Relaxed point defects in MnSiO3 (P21/c)

Each is one defect in a periodic cell, named by the atoms that it adds and removes. Nearby atoms may have rearranged, and its site needn't be the most stable one. Unless it was free, the lattice is the bulk crystal's, which may come from another functional.

One O vacancy (Mn24O71Si24), relaxed in r2SCAN+U:
119
Lattice="-1.2017 9.2343 5.1809 -12.0191 9.2343 10.3338 6.0107 9.2343 15.5708" pbc="T T T"
O 0.233 2.652 3.151
O -2.136 4.801 3.868
O -2.022 7.291 4.627
Mn -3.619 4.718 5.269
Si -1.895 7.74 6.217
O -2.722 9.092 6.448
O -0.259 4.446 6.495
Si -5.897 6.107 6.5
O -0.307 7.824 6.583
O -2.61 6.611 7.207
Mn 0.611 5.99 7.683
O -5.652 6.987 7.866
Mn -4.196 9.131 7.861
O -8.071 7.755 8.792
O 1.557 7.769 8.756
O -3.259 10.702 8.966
Si -6.478 7.722 9.093
O -0.848 9.406 9.085
O -5.775 9.155 9.197
Si -1.679 10.756 9.328
O -5.764 12.334 9.353
O -3.244 7.242 9.801
Mn 0.008 7.85 10.268
O -8.211 11.585 10.255
Mn -4.843 10.594 10.449
O 3.359 6.813 10.478
O -1.558 11.196 10.924
O 0.993 9.276 11.505
Si -8.027 10.51 11.545
O -3.862 12.371 11.543
O -3.932 9.057 11.618
Si 1.68 10.718 11.631
O -6.402 13.905 11.791
O -6.415 10.625 11.91
Si -11.911 12.335 11.893
Si -2.282 12.322 11.912
Mn -0.6 9.329 12.846
O -8.835 11.302 12.846
O 0.831 11.425 12.868
Mn -10.211 15.231 12.854
Mn -5.464 12.43 12.985
Mn 4.202 9.11 13.077
O -2.161 11.884 13.508
O -9.248 13.724 14.021
Si -3.727 15.365 13.974
O -4.466 10.703 14.12
O 0.389 13.78 14.077
Si -8.565 12.278 14.158
Si 1.078 12.34 14.213
O -4.559 14.008 14.173
O -11.751 15.346 14.343
O -2.146 15.306 14.346
O 2.617 9.161 14.428
Si -2.887 10.757 14.495
O -6.977 12.316 14.485
O 2.662 12.356 14.545
Mn -1.195 13.723 15.438
Mn -10.805 13.752 15.403
O 0.23 11.646 15.459
Mn -10.736 17.193 15.507
Mn 3.592 10.613 15.642
Mn -6.041 13.931 15.585
O -7.43 16.066 15.636
Mn 3.593 13.96 15.667
O -9.866 15.379 16.519
O -0.266 15.33 16.557
Si -4.326 16.927 16.574
O -5.072 12.379 16.709
O 4.54 12.382 16.763
O -2.673 13.677 16.854
Si -8.282 15.349 16.862
Si 1.315 15.342 16.901
O -2.745 16.978 16.938
O -7.608 13.902 16.966
O 2.014 13.907 17.025
Si -3.493 12.32 17.083
O -5.05 15.819 17.582
Mn -11.358 18.641 18.008
Mn -1.792 15.201 18.062
O -8.039 16.238 18.226
Mn -6.61 18.342 18.22
Mn 2.989 12.476 18.256
O 1.565 16.244 18.254
O -0.864 16.964 19.148
Si -4.93 15.366 19.171
Si 4.701 15.391 19.209
O -0.828 13.748 19.289
O -3.273 18.631 19.447
O -3.351 15.303 19.541
Si -8.884 16.954 19.461
Si 0.718 16.959 19.487
O -8.178 18.38 19.596
O -5.647 16.486 20.174
Mn -2.398 17.083 20.638
O -10.596 20.848 20.611
O 0.963 16.064 20.845
Mn -7.22 19.833 20.797
O -3.973 20.43 21.272
O -1.471 15.336 21.743
Si -5.524 16.941 21.764
O -1.409 18.525 21.852
O -6.339 18.302 21.994
Si -0.721 19.966 21.989
O -3.945 17.003 22.133
O -8.755 19.949 22.296
O 0.862 19.961 22.321
Mn -2.991 18.592 23.211
O -1.578 20.651 23.232
Mn -7.825 21.705 23.382
O -4.576 21.108 23.856
O -6.862 19.927 24.497
Si -1.344 21.538 24.606
O -6.957 23.245 24.576
O -4.442 18.647 24.667
Si -5.286 19.998 24.87
Mn -3.598 22.948 25.828
O -5.177 20.455 26.46
O -5.091 22.931 27.232
O -7.446 25.061 27.947
